Relaxed structures: I4/mmm TiAl3(001) on Fm-3m GeTe(100)

5 cells of TiAl3(001) on 4 of GeTe(100), with [2-10] along [011]; the film is strained by −1.5% and −1.5% in the plane and +0.6% along its normal. The learned potential PET-MAD placed the film on the substrate, for up to three pairs of terminations. DFT then relaxed up to 6 Å on each side of the interface, with the rest of the substrate held and the rest of the film rigid, and the same atoms of each slab alone.

The interface (45 Al, 32 Ge, 32 Te and 15 Ti atoms), relaxed in r2SCAN+rVV10:
124
Lattice="8.4071 0 0 0 8.4071 0 0 0 48" pbc="T T F"
Te 0.001 4.084 7.023
Te 4.204 4.084 7.023
Te 0.001 8.287 7.023
Te 4.204 8.287 7.023
Ge 2.103 2.269 7.195
Ge 6.306 2.269 7.195
Ge 2.103 6.472 7.195
Ge 6.306 6.472 7.195
Ge 4.2 0.091 9.857
Ge 8.403 0.091 9.857
Ge 4.2 4.295 9.857
Ge 8.403 4.295 9.857
Te 2.103 2.001 9.977
Te 6.306 2.001 9.977
Te 2.103 6.205 9.977
Te 6.306 6.205 9.977
Te 0 0 13
Te 4.204 0 13
Ge 2.102 2.102 13
Ge 6.305 2.102 13
Te 0 4.204 13
Te 4.204 4.204 13
Ge 2.102 6.305 13
Ge 6.305 6.305 13
Ge 0 0 15.972
Ge 4.204 0 15.972
Te 2.102 2.102 15.972
Te 6.305 2.102 15.972
Ge 0 4.204 15.972
Ge 4.204 4.204 15.972
Te 2.102 6.305 15.972
Te 6.305 6.305 15.972
Te 0 0 18.944
Te 4.204 0 18.944
Ge 2.102 2.102 18.944
Ge 6.305 2.102 18.944
Te 0 4.204 18.944
Te 4.204 4.204 18.944
Ge 2.102 6.305 18.944
Ge 6.305 6.305 18.944
Ge 0 0 21.917
Ge 4.204 0 21.917
Te 2.102 2.102 21.917
Te 6.305 2.102 21.917
Ge 0 4.204 21.917
Ge 4.204 4.204 21.917
Te 2.102 6.305 21.917
Te 6.305 6.305 21.917
Ge 2.107 1.898 24.698
Ge 6.26 1.904 24.718
Ge 2.05 6.107 24.707
Ge 6.306 6.091 24.709
Te 4.212 4.194 24.77
Te 8.405 4.172 24.766
Te 0.021 8.402 24.841
Te 4.195 8.389 24.831
Te 5.852 1.757 28.12
Te 2.69 2.292 28.066
Te 1.684 5.962 28.07
Te 6.923 6.503 28.113
Ge 0.143 3.41 28.188
Ge 4.235 4.848 28.197
Ge 0.046 0.758 28.274
Ge 4.339 7.502 28.264
Ti 3.909 0.825 30.223
Ti 0.47 7.433 30.222
Ti 2.191 4.126 30.256
Ti 7.258 2.409 30.375
Ti 5.533 5.848 30.378
Al 1.33 1.563 30.489
Al 4.747 3.352 30.477
Al 8.041 4.904 30.47
Al 3.053 6.694 30.484
Al 6.393 8.332 30.531
Al 8.078 0.757 32.521
Al 5.555 1.617 32.502
Al 3.04 2.45 32.473
Al 0.516 3.279 32.499
Al 6.395 4.129 32.506
Al 3.864 4.978 32.501
Al 1.341 5.806 32.472
Al 7.233 6.639 32.502
Al 4.708 7.499 32.52
Al 2.19 8.332 32.492
Al 3.873 0.767 34.632
Ti 1.351 1.604 34.613
Al 7.236 2.448 34.642
Ti 4.712 3.285 34.627
Al 2.19 4.128 34.627
Ti 8.075 4.971 34.626
Al 5.551 5.808 34.642
Ti 3.028 6.652 34.613
Al 0.506 7.489 34.632
Ti 6.393 8.332 34.624
Al 8.075 0.765 36.763
Al 5.552 1.606 36.764
Al 3.03 2.446 36.763
Al 0.508 3.288 36.764
Al 6.393 4.128 36.763
Al 3.871 4.969 36.764
Al 1.349 5.809 36.763
Al 7.234 6.65 36.764
Al 4.712 7.491 36.763
Al 2.189 8.332 36.764
Ti 3.872 0.766 38.92
Al 1.348 1.607 38.869
Ti 7.235 2.447 38.92
Al 4.711 3.289 38.869
Ti 2.191 4.129 38.92
Al 8.074 4.97 38.869
Ti 5.554 5.81 38.92
Al 3.03 6.651 38.869
Ti 0.509 7.492 38.92
Al 6.392 8.333 38.869
Al 8.072 0.769 40.989
Al 5.55 1.609 40.986
Al 3.028 2.451 40.989
Al 0.506 3.291 40.986
Al 6.391 4.132 40.989
Al 3.869 4.972 40.986
Al 1.347 5.814 40.989
Al 7.232 6.654 40.986
Al 4.709 7.495 40.989
Al 2.187 8.335 40.986

The strained slab of I4/mmm TiAl3(001) alone (45 Al and 15 Ti atoms), relaxed in r2SCAN+rVV10:
60
Lattice="8.4071 0 0 0 8.4071 0 0 0 24" pbc="T T F"
Al 1.348 1.605 6.591
Al 4.711 3.287 6.59
Al 8.074 4.968 6.59
Al 3.029 6.65 6.591
Al 6.392 8.331 6.59
Ti 3.87 0.765 6.723
Ti 7.233 2.446 6.723
Ti 2.189 4.128 6.723
Ti 5.552 5.809 6.723
Ti 0.507 7.49 6.723
Al 8.074 0.764 8.823
Al 5.552 1.605 8.823
Al 3.03 2.446 8.823
Al 0.507 3.287 8.823
Al 6.393 4.127 8.823
Al 3.87 4.968 8.822
Al 1.348 5.809 8.823
Al 7.233 6.649 8.823
Al 4.711 7.49 8.823
Al 2.189 8.331 8.823
Al 3.87 0.764 10.953
Ti 1.348 1.605 11.001
Al 7.233 2.446 10.953
Ti 4.711 3.287 11.001
Al 2.189 4.127 10.953
Ti 8.074 4.968 11.001
Al 5.552 5.809 10.953
Ti 3.03 6.649 11.001
Al 0.508 7.49 10.953
Ti 6.393 8.331 11.001
Al 8.074 0.764 13.124
Al 5.552 1.605 13.126
Al 3.03 2.445 13.124
Al 0.507 3.287 13.126
Al 6.393 4.127 13.124
Al 3.87 4.968 13.126
Al 1.349 5.808 13.124
Al 7.233 6.649 13.126
Al 4.711 7.49 13.124
Al 2.189 8.331 13.126
Al 1.348 1.606 15.23
Al 4.71 3.288 15.23
Al 8.073 4.969 15.23
Al 3.029 6.65 15.23
Al 6.392 8.332 15.23
Ti 3.872 0.765 15.282
Ti 7.234 2.446 15.282
Ti 2.19 4.128 15.282
Ti 5.553 5.809 15.282
Ti 0.509 7.491 15.282
Al 5.55 1.609 17.348
Al 0.505 3.29 17.348
Al 3.868 4.971 17.348
Al 7.231 6.653 17.348
Al 2.187 8.334 17.348
Al 8.072 0.768 17.35
Al 3.028 2.45 17.35
Al 6.39 4.131 17.35
Al 1.346 5.812 17.35
Al 4.709 7.494 17.35

The interface (45 Al, 32 Ge, 32 Te and 15 Ti atoms), relaxed in r2SCAN+rVV10:
124
Lattice="8.4071 0 0 0 8.4071 0 0 0 48" pbc="T T F"
Te 0.001 4.084 6.809
Te 4.204 4.084 6.809
Te 0.001 8.287 6.809
Te 4.204 8.287 6.809
Ge 2.103 2.269 6.981
Ge 6.306 2.269 6.981
Ge 2.103 6.472 6.981
Ge 6.306 6.472 6.981
Ge 4.2 0.091 9.643
Ge 8.403 0.091 9.643
Ge 4.2 4.295 9.643
Ge 8.403 4.295 9.643
Te 2.103 2.001 9.763
Te 6.306 2.001 9.763
Te 2.103 6.205 9.763
Te 6.306 6.205 9.763
Te 0 0 12.785
Te 4.204 0 12.785
Ge 2.102 2.102 12.785
Ge 6.305 2.102 12.785
Te 0 4.204 12.785
Te 4.204 4.204 12.785
Ge 2.102 6.305 12.785
Ge 6.305 6.305 12.785
Ge 0 0 15.758
Ge 4.204 0 15.758
Te 2.102 2.102 15.758
Te 6.305 2.102 15.758
Ge 0 4.204 15.758
Ge 4.204 4.204 15.758
Te 2.102 6.305 15.758
Te 6.305 6.305 15.758
Te 0 0 18.73
Te 4.204 0 18.73
Ge 2.102 2.102 18.73
Ge 6.305 2.102 18.73
Te 0 4.204 18.73
Te 4.204 4.204 18.73
Ge 2.102 6.305 18.73
Ge 6.305 6.305 18.73
Ge 0 0 21.703
Ge 4.204 0 21.703
Te 2.102 2.102 21.703
Te 6.305 2.102 21.703
Ge 0 4.204 21.703
Ge 4.204 4.204 21.703
Te 2.102 6.305 21.703
Te 6.305 6.305 21.703
Ge 2.102 1.888 24.507
Ge 6.305 1.881 24.488
Ge 2.101 6.07 24.483
Ge 6.303 6.093 24.508
Te 4.21 4.178 24.62
Te 8.404 4.175 24.609
Te 4.201 8.386 24.616
Te 8.405 8.381 24.606
Te 2.11 6.262 27.325
Te 2.105 2.044 27.845
Te 6.324 6.263 27.844
Ge 0.224 8.154 28.145
Ge 0.206 4.406 28.161
Ge 4.046 4.431 28.179
Ge 3.931 8.224 28.166
Te 6.312 2.056 28.567
Al 2.106 2.087 30.577
Al 2.962 4.619 30.608
Al 0.442 5.426 30.602
Al 6.311 6.278 30.576
Al 3.77 7.138 30.602
Al 1.25 7.947 30.596
Al 7.205 0.387 30.677
Al 4.62 1.183 30.679
Al 7.998 2.973 30.677
Al 5.415 3.765 30.679
Ti 0.438 1.258 32.607
Ti 3.778 2.896 32.613
Ti 7.127 4.609 32.611
Ti 2.105 6.283 32.608
Ti 5.49 7.949 32.608
Al 2.948 0.373 32.7
Al 6.311 2.075 32.703
Al 1.264 3.783 32.699
Al 4.604 5.438 32.703
Al 8.014 7.122 32.696
Al 7.15 0.396 34.784
Al 4.63 1.236 34.785
Al 2.107 2.076 34.789
Al 7.991 2.917 34.784
Al 5.469 3.757 34.785
Al 2.944 4.597 34.788
Al 0.423 5.442 34.787
Al 6.309 6.28 34.789
Al 3.789 7.119 34.788
Al 1.268 7.964 34.787
Ti 2.947 0.395 36.907
Ti 6.31 2.076 36.907
Ti 1.266 3.758 36.907
Ti 4.629 5.439 36.907
Ti 7.992 7.121 36.907
Al 0.423 1.236 36.968
Al 3.786 2.917 36.968
Al 7.149 4.599 36.968
Al 2.105 6.28 36.968
Al 5.468 7.962 36.968
Al 7.151 0.397 39.115
Al 4.625 1.238 39.114
Al 2.107 2.079 39.115
Al 7.988 2.919 39.114
Al 5.469 3.76 39.115
Al 2.944 4.601 39.114
Al 0.425 5.441 39.115
Al 6.307 6.282 39.114
Al 3.788 7.123 39.115
Al 1.262 7.963 39.114
Ti 0.424 1.238 41.182
Ti 3.787 2.919 41.182
Ti 7.15 4.601 41.182
Ti 2.106 6.282 41.182
Ti 5.469 7.964 41.182
Al 2.945 0.398 41.276
Al 6.308 2.079 41.276
Al 1.264 3.761 41.276
Al 4.627 5.442 41.276
Al 7.99 7.123 41.276

The strained slab of I4/mmm TiAl3(001) alone (45 Al and 15 Ti atoms), relaxed in r2SCAN+rVV10:
60
Lattice="8.4071 0 0 0 8.4071 0 0 0 24" pbc="T T F"
Al 7.152 0.394 6.672
Al 4.63 1.235 6.672
Al 2.108 2.075 6.672
Al 7.993 2.916 6.672
Al 5.47 3.757 6.672
Al 2.949 4.598 6.672
Al 0.426 5.438 6.672
Al 6.311 6.279 6.672
Al 3.789 7.12 6.672
Al 1.267 7.96 6.672
Ti 0.426 1.234 8.692
Ti 3.789 2.916 8.692
Ti 7.152 4.597 8.692
Ti 2.108 6.279 8.692
Ti 5.471 7.96 8.692
Al 2.949 0.394 8.78
Al 6.311 2.075 8.78
Al 1.267 3.757 8.78
Al 4.63 5.438 8.78
Al 7.993 7.12 8.78
Al 7.151 0.394 10.863
Al 4.629 1.234 10.863
Al 2.107 2.075 10.863
Al 7.992 2.916 10.863
Al 5.47 3.757 10.863
Al 2.948 4.597 10.863
Al 0.426 5.438 10.863
Al 6.311 6.278 10.863
Al 3.789 7.12 10.863
Al 1.266 7.96 10.863
Ti 2.948 0.393 12.981
Al 0.424 1.234 13.042
Ti 6.311 2.075 12.981
Al 3.787 2.916 13.042
Ti 1.267 3.756 12.981
Al 7.15 4.597 13.042
Ti 4.63 5.438 12.981
Al 2.106 6.278 13.042
Ti 7.992 7.119 12.981
Al 5.468 7.96 13.042
Al 7.152 0.395 15.188
Al 4.626 1.236 15.188
Al 2.107 2.077 15.188
Al 7.989 2.917 15.188
Al 5.47 3.758 15.188
Al 2.945 4.599 15.188
Al 0.426 5.44 15.188
Al 6.307 6.28 15.188
Al 3.789 7.121 15.188
Al 1.263 7.962 15.188
Al 2.946 0.396 17.35
Ti 0.425 1.236 17.256
Al 6.309 2.078 17.35
Ti 3.788 2.918 17.256
Al 1.265 3.759 17.35
Ti 7.151 4.599 17.256
Al 4.628 5.44 17.35
Ti 2.107 6.28 17.256
Al 7.99 7.122 17.35
Ti 5.47 7.962 17.256
